Relaxed structures from a DFT study of the etch step HCl(g) → Cl (on 2 Sr) + H (on 1 O) (HCl splitting its H-Cl bond, starting over Sr and O) on bare tetragonal SrTiO3(001), SrO-ended

They can include metastable forms and reference structures, such as a clean host or a free molecule. Learned potentials proposed many of the starting structures, and made any amorphous part.

A slab (ClHO56Sr24Ti16), relaxed in r2SCAN+rVV10 with the first 40 atoms held:
98
Lattice="11.0046 0 0 0 11.0046 0 0 0 25" pbc="T T F"
O 5.495 0.001 6
O 10.998 0.001 6
O 2.754 2.752 6
O 8.257 2.752 6
O 5.495 5.503 6
O 10.998 5.503 6
O 2.754 8.255 6
O 8.257 8.255 6
Sr 2.751 0.003 6.193
Sr 8.253 0.003 6.193
Sr 5.499 2.754 6.193
Sr 11.001 2.754 6.193
Sr 2.751 5.505 6.193
Sr 8.253 5.505 6.193
Sr 5.499 8.256 6.193
Sr 11.001 8.256 6.193
Ti 5.501 0.002 7.918
Ti 11.003 0.002 7.918
Ti 2.749 2.753 7.918
Ti 8.252 2.753 7.918
Ti 5.501 5.505 7.918
Ti 11.003 5.505 7.918
Ti 2.749 8.256 7.918
Ti 8.252 8.256 7.918
O 4.061 1.313 7.957
O 9.564 1.313 7.957
O 1.31 1.441 7.95
O 6.812 1.441 7.95
O 4.188 4.064 7.957
O 9.69 4.064 7.957
O 1.437 4.192 7.951
O 6.939 4.192 7.951
O 4.061 6.816 7.957
O 9.564 6.816 7.957
O 1.31 6.943 7.95
O 6.812 6.943 7.95
O 4.188 9.567 7.957
O 9.69 9.567 7.957
O 1.437 9.694 7.951
O 6.939 9.694 7.951
Sr 8.253 0 9.928
Sr 2.755 0.054 9.93
Sr 5.505 2.745 9.919
Sr 0.003 2.757 9.922
O 2.734 2.754 9.911
O 8.225 2.773 9.888
Sr 2.743 5.448 9.929
O 0.033 5.524 9.918
O 5.5 5.51 9.904
Sr 8.255 5.496 9.919
Sr 5.558 8.256 9.924
O 8.245 8.26 9.911
Sr 10.952 8.256 9.934
O 0.058 10.948 9.924
O 5.48 10.973 9.918
O 2.696 8.305 9.974
O 9.679 1.451 11.76
O 9.571 4.19 11.849
Ti 2.752 8.247 11.818
O 1.447 1.303 11.892
O 6.932 1.317 11.852
O 4.19 1.44 11.857
Ti 2.747 2.738 11.93
Ti 8.26 2.739 11.877
O 1.318 4.067 11.895
O 6.819 4.072 11.851
O 4.066 4.185 11.863
Ti 0 5.509 11.942
Ti 5.505 5.492 11.903
O 6.935 6.823 11.87
O 4.181 6.949 11.855
O 9.684 6.936 11.868
Ti 8.259 8.252 11.926
O 6.817 9.57 11.89
O 9.577 9.678 11.876
Ti 5.49 11 11.943
Ti 10.999 0.001 11.956
O 1.451 6.833 11.955
O 4.042 9.679 11.97
O 1.341 9.543 12.144
Sr 5.524 2.747 13.637
Sr 8.247 5.47 13.635
Sr 8.243 0.029 13.66
Sr 10.951 2.753 13.654
Sr 2.784 5.44 13.672
Sr 5.559 8.207 13.666
Sr 2.735 0.073 13.775
O 5.522 0.058 13.832
O 10.808 0.192 13.78
O 2.783 2.741 13.832
O 8.264 2.746 13.796
O 5.522 5.479 13.807
O 10.949 5.488 13.833
O 8.262 8.237 13.833
Sr 10.905 8.252 13.786
O 3.056 7.946 14.021
H 2.621 8.375 14.782
Cl 1.46 9.536 16.033
